Relaxed structures: Rh2Ge on Ge(001)

The contact is strained to fit the semiconductor's face, in one or more orientations, and the learned potential PET-MAD chose the terminations. DFT then relaxed each cell, with the semiconductor's middle held.

A periodic cell with two interfaces (Ge92Rh44), relaxed in r2SCAN:
136
Lattice="8.0266 0 0 0 8.0266 0 2.6789 3.9919 39.238" pbc="T T T"
Ge 0 2.007 0
Ge 4.013 2.007 0
Ge 0 6.02 0
Ge 4.013 6.02 0
Ge 2.007 2.007 1.419
Ge 6.02 2.007 1.419
Ge 2.007 6.02 1.419
Ge 6.02 6.02 1.419
Ge 2.007 4.013 2.838
Ge 6.02 4.013 2.838
Ge 2.007 8.027 2.838
Ge 6.02 8.027 2.838
Ge 4.013 4.013 4.257
Ge 8.027 4.013 4.257
Ge 4.013 8.027 4.257
Ge 8.027 8.027 4.257
Ge 4.018 2.006 5.688
Ge 8.011 2.006 5.687
Ge 4.018 6.019 5.688
Ge 8.011 6.019 5.687
Ge 2 2.003 7.094
Ge 6.016 2.005 7.147
Ge 2 6.016 7.094
Ge 6.016 6.018 7.147
Ge 2.066 4.008 8.507
Ge 2.066 8.022 8.507
Ge 5.951 4.011 8.592
Ge 5.951 8.025 8.592
Ge 8.053 4.012 9.919
Ge 8.053 8.026 9.919
Ge 3.967 4.006 10.102
Ge 3.967 8.019 10.102
Ge 0.96 2.001 11.291
Ge 0.96 6.014 11.291
Rh 3.726 1.999 11.609
Rh 3.726 6.012 11.609
Ge 6.118 1.997 12.187
Ge 6.118 6.01 12.187
Rh 7.695 4.003 12.439
Rh 7.695 8.016 12.439
Ge 2.692 4.005 12.816
Ge 2.692 8.018 12.816
Rh 5.004 4.003 13.448
Rh 5.005 8.017 13.448
Rh 1.616 1.998 13.641
Rh 1.616 6.011 13.641
Rh 6.822 1.994 14.517
Rh 6.822 6.008 14.517
Ge 4.285 1.996 14.876
Ge 4.285 6.01 14.876
Ge 8.199 4.001 15.046
Ge 8.199 8.015 15.046
Rh 2.815 4.003 15.344
Rh 2.815 8.016 15.344
Rh 5.702 4.001 16.158
Rh 5.702 8.014 16.158
Rh 9.002 1.995 16.36
Rh 9.002 6.008 16.36
Rh 3.882 1.994 17.274
Rh 3.882 6.008 17.275
Ge 6.532 1.994 17.385
Ge 6.532 6.008 17.385
Ge 2.45 4.001 17.798
Ge 2.45 8.014 17.798
Rh 7.888 4.001 18.006
Rh 7.888 8.015 18.006
Rh 5.053 4.001 18.821
Rh 5.053 8.014 18.821
Rh 1.622 1.994 19.017
Rh 1.622 6.007 19.017
Rh 6.814 6.008 19.834
Rh 6.814 10.021 19.835
Ge 4.223 6.008 20.037
Ge 4.223 10.021 20.037
Ge 8.169 4.001 20.455
Ge 8.169 8.014 20.455
Rh 2.793 4.001 20.562
Rh 2.793 8.014 20.562
Rh 5.701 4.001 21.477
Rh 5.701 8.014 21.477
Rh 9.004 6.008 21.678
Rh 9.004 10.021 21.678
Rh 3.867 6.007 22.491
Rh 3.866 10.021 22.491
Ge 6.512 6.007 22.784
Ge 6.512 10.021 22.784
Ge 2.401 4.001 22.96
Ge 2.401 8.014 22.96
Rh 7.889 4 23.314
Rh 7.889 8.014 23.314
Rh 5.072 4.001 24.189
Rh 5.072 8.015 24.189
Rh 1.685 6.007 24.384
Rh 1.685 10.021 24.383
Ge 4 6.008 25.015
Ge 4 10.021 25.015
Rh 7.023 6.008 25.387
Rh 7.023 10.022 25.387
Ge 8.599 4.001 25.643
Ge 8.599 8.014 25.643
Rh 2.964 4 26.218
Rh 2.964 8.013 26.218
Ge 5.735 4 26.535
Ge 5.735 8.013 26.535
Ge 2.724 6.007 27.721
Ge 2.724 10.02 27.721
Ge 6.666 6.006 27.906
Ge 6.666 10.019 27.906
Ge 8.768 6.004 29.227
Ge 8.768 10.018 29.227
Ge 4.626 6.005 29.313
Ge 4.626 10.018 29.313
Ge 4.693 3.998 30.723
Ge 8.703 3.997 30.668
Ge 4.693 8.011 30.723
Ge 8.703 8.011 30.668
Ge 2.673 3.995 32.124
Ge 6.711 3.995 32.126
Ge 2.673 8.008 32.124
Ge 6.711 8.008 32.126
Ge 2.675 6.001 33.552
Ge 6.698 6.001 33.551
Ge 2.675 10.015 33.552
Ge 6.698 10.015 33.551
Ge 4.686 5.999 34.981
Ge 8.699 5.999 34.981
Ge 4.686 10.012 34.981
Ge 8.699 10.012 34.981
Ge 4.686 3.992 36.4
Ge 8.699 3.992 36.4
Ge 4.686 8.005 36.4
Ge 8.699 8.005 36.4
Ge 2.679 3.992 37.819
Ge 6.692 3.992 37.819
Ge 2.679 8.005 37.819
Ge 6.692 8.005 37.819

A periodic cell with two interfaces (Ge127Rh55), relaxed in r2SCAN:
182
Lattice="4.0133 4.0133 0 -12.0399 12.0399 0 -5.1188 6.3744 35.7823" pbc="T T T"
Ge 0 2.007 0
Ge -4.013 6.02 0
Ge 0 6.02 0
Ge -8.027 10.033 0
Ge -4.013 10.033 0
Ge -8.027 14.047 0
Ge -2.007 6.02 1.419
Ge 2.007 6.02 1.419
Ge -6.02 10.033 1.419
Ge -2.007 10.033 1.419
Ge -10.033 14.047 1.419
Ge -6.02 14.047 1.419
Ge -2.007 4.013 2.838
Ge 2.007 4.013 2.838
Ge -6.02 8.027 2.838
Ge -2.007 8.027 2.838
Ge -10.033 12.04 2.838
Ge -6.02 12.04 2.838
Ge 0 4.013 4.257
Ge -4.013 8.027 4.257
Ge 0 8.027 4.257
Ge -8.027 12.04 4.257
Ge -4.013 12.04 4.257
Ge -8.027 16.053 4.257
Ge 0.053 2.01 5.633
Ge -8.048 10.032 5.647
Ge -4.024 6.008 5.671
Ge -0.046 6.019 5.74
Ge -4.022 10.012 5.704
Ge -8.003 14.07 5.672
Ge 2.08 5.981 7.02
Ge -1.99 9.88 7.115
Ge -6.082 9.996 7.076
Ge -9.999 14.113 7.083
Ge -6.004 14.105 7.101
Ge -2.114 6.069 7.224
Ge -2.01 3.926 8.447
Ge -6.114 7.904 8.398
Ge -6.096 12.049 8.465
Ge -9.979 12.146 8.514
Ge -9.923 16.095 8.56
Ge -2.144 8.046 8.866
Ge -4.111 11.609 9.745
Ge -0.017 4.51 9.755
Ge 0.115 7.068 9.798
Ge -7.973 12.636 9.932
Ge -7.892 16.082 10.039
Ge -4.401 8.329 10.115
Rh -1.02 8.477 11.348
Ge -6.999 8.85 11.508
Rh -4.937 10.219 11.563
Rh -7.388 14.293 11.584
Ge -3.287 6.027 11.691
Ge -12.327 15.099 11.783
Ge -9.482 11.777 11.923
Rh -5.16 7.357 12.423
Rh -11.526 12.973 12.417
Ge -2.896 9.608 12.594
Ge 0.055 6.752 12.694
Ge -5.944 12.554 12.696
Rh -1.507 4.851 12.777
Rh -7.54 10.753 12.803
Ge -9.249 15.37 12.807
Rh -2.446 7.375 13.611
Rh -9.849 18.107 13.577
Rh -3.783 11.989 13.658
Rh -8.689 13.185 13.816
Rh -4.082 4.951 13.95
Rh -11.306 15.467 13.992
Rh -10.116 10.678 14.122
Rh -5.375 9.57 14.153
Rh -0.262 5.98 15.005
Ge -4.646 7.361 14.999
Rh -2.56 9.817 14.98
Ge -1.887 4.09 15.09
Rh -6.383 12.024 15.075
Rh -8.578 15.78 15.074
Ge -7.913 10.094 15.176
Ge -10.728 13.288 15.164
Ge -1.288 7.988 16.05
Rh -2.866 6.092 16.194
Ge -4.569 10.793 16.163
Ge -10.539 16.783 16.154
Rh -6.647 8.302 16.281
Ge -7.387 13.973 16.262
Rh -12.663 14.364 16.295
Rh -8.947 12.029 16.385
Rh 0.9 7.356 17.131
Rh -3.906 8.553 17.109
Rh -9.929 14.556 17.241
Rh -5.151 13.334 17.265
Rh -5.406 6.048 17.502
Rh -12.615 16.914 17.573
Rh -6.666 10.813 17.663
Rh -11.432 12.054 17.721
Rh -1.587 7.402 18.433
Rh -3.858 11.028 18.472
Ge -3.175 5.456 18.552
Ge -6 8.6 18.62
Rh -7.679 13.36 18.633
Ge -12.019 14.633 18.647
Rh -9.93 17.079 18.555
Ge -9.217 11.39 18.779
Rh -4.139 7.445 19.617
Ge -5.819 12.097 19.639
Rh -14.011 15.697 19.648
Ge -11.868 18.225 19.646
Ge -2.592 9.338 19.703
Rh -7.932 9.478 19.835
Ge -8.755 15.332 19.791
Rh -10.274 13.439 19.879
Rh -5.096 9.923 20.647
Rh -0.439 8.755 20.734
Rh -11.434 16.042 20.755
Rh -6.527 14.801 20.933
Rh -7.825 11.815 21.043
Rh -1.88 6.187 21.057
Rh -8.956 17.505 21.333
Rh -6.335 7.235 21.418
Ge -3.982 7.038 21.971
Ge -13.635 15.997 21.967
Ge -6.942 9.537 22.195
Rh -5.14 12.397 22.206
Ge -10.765 12.974 22.217
Rh -9.212 14.888 22.283
Ge -0.518 7.113 22.708
Ge -3.974 10.181 22.743
Ge -7.285 13.332 22.786
Ge -9.033 10.778 22.965
Ge -10.981 16.491 23.093
Rh -3.34 5.045 23.423
Rh -2.47 8.308 23.565
Ge -13.048 14.159 23.72
Ge -5.386 6.362 24.076
Rh -5.269 8.746 24.196
Rh -9.084 12.773 24.278
Ge -5.225 11.557 24.595
Ge -8.682 15.206 24.636
Rh -11.268 18.446 24.575
Rh -11.002 14.634 24.84
Ge -14.571 16.648 25.706
Ge -7.152 8.36 25.756
Ge -3.452 8.483 25.818
Ge -10.818 12.184 25.841
Ge -7.282 12.258 25.843
Ge -12.071 16.538 25.958
Ge -3.136 6.459 27.228
Ge -11.174 18.516 27.197
Ge -7.223 10.301 27.298
Ge -3.106 10.443 27.267
Ge -7.015 14.234 27.343
Ge -11.145 14.354 27.269
Ge -5.146 10.369 28.646
Ge -13.184 14.384 28.647
Ge -5.123 6.35 28.686
Ge -9.097 14.403 28.658
Ge -13.176 18.515 28.664
Ge -9.109 10.337 28.814
Ge -5.118 8.378 30.088
Ge -5.125 12.325 30.142
Ge -9.138 12.407 30.119
Ge -13.148 16.438 30.057
Ge -9.133 16.404 30.1
Ge -13.141 20.446 30.14
Ge -7.125 8.381 31.526
Ge -3.112 8.381 31.526
Ge -11.139 12.394 31.526
Ge -7.125 12.394 31.526
Ge -15.152 16.408 31.526
Ge -11.139 16.408 31.526
Ge -7.125 10.388 32.945
Ge -3.112 10.388 32.945
Ge -11.139 14.401 32.945
Ge -7.125 14.401 32.945
Ge -15.152 18.414 32.945
Ge -11.139 18.414 32.945
Ge -5.119 6.374 34.363
Ge -9.132 10.388 34.363
Ge -5.119 10.388 34.363
Ge -13.145 14.401 34.363
Ge -9.132 14.401 34.363
Ge -13.145 18.414 34.363

A periodic cell with two interfaces (Ge82Rh41), relaxed in r2SCAN:
123
Lattice="4.0133 4.0133 0 -8.0266 8.0266 0 2.9104 0.7437 35.505" pbc="T T T"
Ge 0 2.007 0
Ge -4.013 6.02 0
Ge 0 6.02 0
Ge -4.013 10.033 0
Ge 2.007 2.007 1.419
Ge -2.007 6.02 1.419
Ge 2.007 6.02 1.419
Ge -2.007 10.033 1.419
Ge -2.007 4.013 2.838
Ge 2.007 4.013 2.838
Ge -6.02 8.027 2.838
Ge -2.007 8.027 2.838
Ge 0 4.013 4.257
Ge 4.013 4.013 4.257
Ge -4.013 8.027 4.257
Ge 0 8.027 4.257
Ge -0.038 2.033 5.658
Ge -4.003 6.019 5.66
Ge 0.023 5.994 5.698
Ge -4.008 10.032 5.701
Ge 1.954 2.118 7.062
Ge -2.013 6.066 7.091
Ge -1.961 10.057 7.11
Ge 2.035 5.997 7.173
Ge -2.322 4.052 8.506
Ge -6.124 8.119 8.457
Ge 2.46 3.982 8.633
Ge -1.844 8.032 8.588
Ge -4.279 9.144 9.857
Ge 0.242 5.669 10.194
Rh -3.696 11.537 10.21
Rh -0.052 8.022 10.259
Rh -1.227 3.819 10.616
Rh -2.937 7.265 10.665
Ge -5.346 6.62 10.924
Ge 0.144 1.843 11.015
Rh 1.628 3.797 10.951
Ge -2.585 5.296 11.91
Rh -5.888 8.893 11.943
Ge -1.598 8.059 12.505
Ge -4.361 10.661 12.536
Ge 0.739 5.019 12.808
Rh 3.268 5.056 13.101
Rh 0.714 7.396 13.097
Rh -1.968 10.398 13.237
Rh -3.874 8.325 13.783
Rh 1.354 2.901 13.902
Rh -1.383 5.555 14
Ge -6.306 8.596 14.59
Ge -1.013 3.212 14.656
Ge -3.696 6.029 14.719
Rh -1.363 8.213 14.95
Rh -4.089 10.879 14.983
Rh 1.245 5.508 15.11
Rh 3.91 5.429 16.004
Rh 1.199 8.162 16.027
Rh -1.516 10.81 16.062
Ge -3.21 9.045 16.326
Ge 2.146 3.684 16.407
Ge -0.534 6.445 16.488
Rh -0.246 4.009 17.045
Rh -5.562 9.362 17.026
Rh -2.919 6.714 17.074
Rh 4.436 3.364 17.863
Rh 1.761 6.038 17.869
Rh -0.908 8.681 17.869
Ge 4.141 5.723 18.48
Ge 1.477 8.391 18.512
Ge -1.234 11.07 18.539
Rh 1.885 3.464 18.883
Rh -0.798 6.097 18.934
Rh -3.493 8.825 18.859
Rh 1.895 0.851 19.893
Rh -0.723 3.466 19.89
Rh -3.419 6.191 19.887
Ge 3.64 2.58 20.331
Ge 0.996 5.22 20.34
Ge -1.678 7.935 20.28
Rh 0.704 7.586 20.916
Rh -2.035 10.328 20.984
Rh 3.376 4.948 21.08
Rh -4.017 8.274 21.596
Rh 1.352 2.956 21.768
Rh -1.342 5.488 21.802
Ge 5.563 4.57 22.324
Ge 2.951 7.146 22.297
Ge 0.274 9.781 22.251
Rh -1.43 8.157 22.811
Rh 3.956 2.873 23.14
Rh 1.232 5.694 23.125
Rh -1.264 10.968 23.8
Ge -3.5 8.697 23.869
Ge 1.843 3.542 24.015
Ge -0.936 6.191 24.065
Rh 1.164 8.767 24.401
Ge 1.954 6.525 25.332
Ge -3.065 10.921 25.45
Ge -3.766 6.696 25.676
Ge 0.417 2.799 25.862
Ge 0.941 8.543 26.882
Ge -3.129 8.824 26.889
Ge 4.877 4.756 27.072
Ge 0.956 4.89 27.057
Ge -1.102 8.725 28.315
Ge -1.116 4.849 28.393
Ge -5.099 8.766 28.398
Ge 2.903 4.721 28.514
Ge -1.124 6.796 29.848
Ge 2.921 6.807 29.817
Ge -1.09 10.747 29.788
Ge 2.908 2.712 29.869
Ge 0.904 2.75 31.248
Ge -3.11 6.764 31.248
Ge 0.904 6.764 31.248
Ge -3.11 10.777 31.248
Ge 0.904 4.757 32.667
Ge 4.917 4.757 32.667
Ge -3.11 8.77 32.667
Ge 0.904 8.77 32.667
Ge -1.103 4.757 34.086
Ge 2.91 4.757 34.086
Ge -5.116 8.77 34.086
Ge -1.103 8.77 34.086
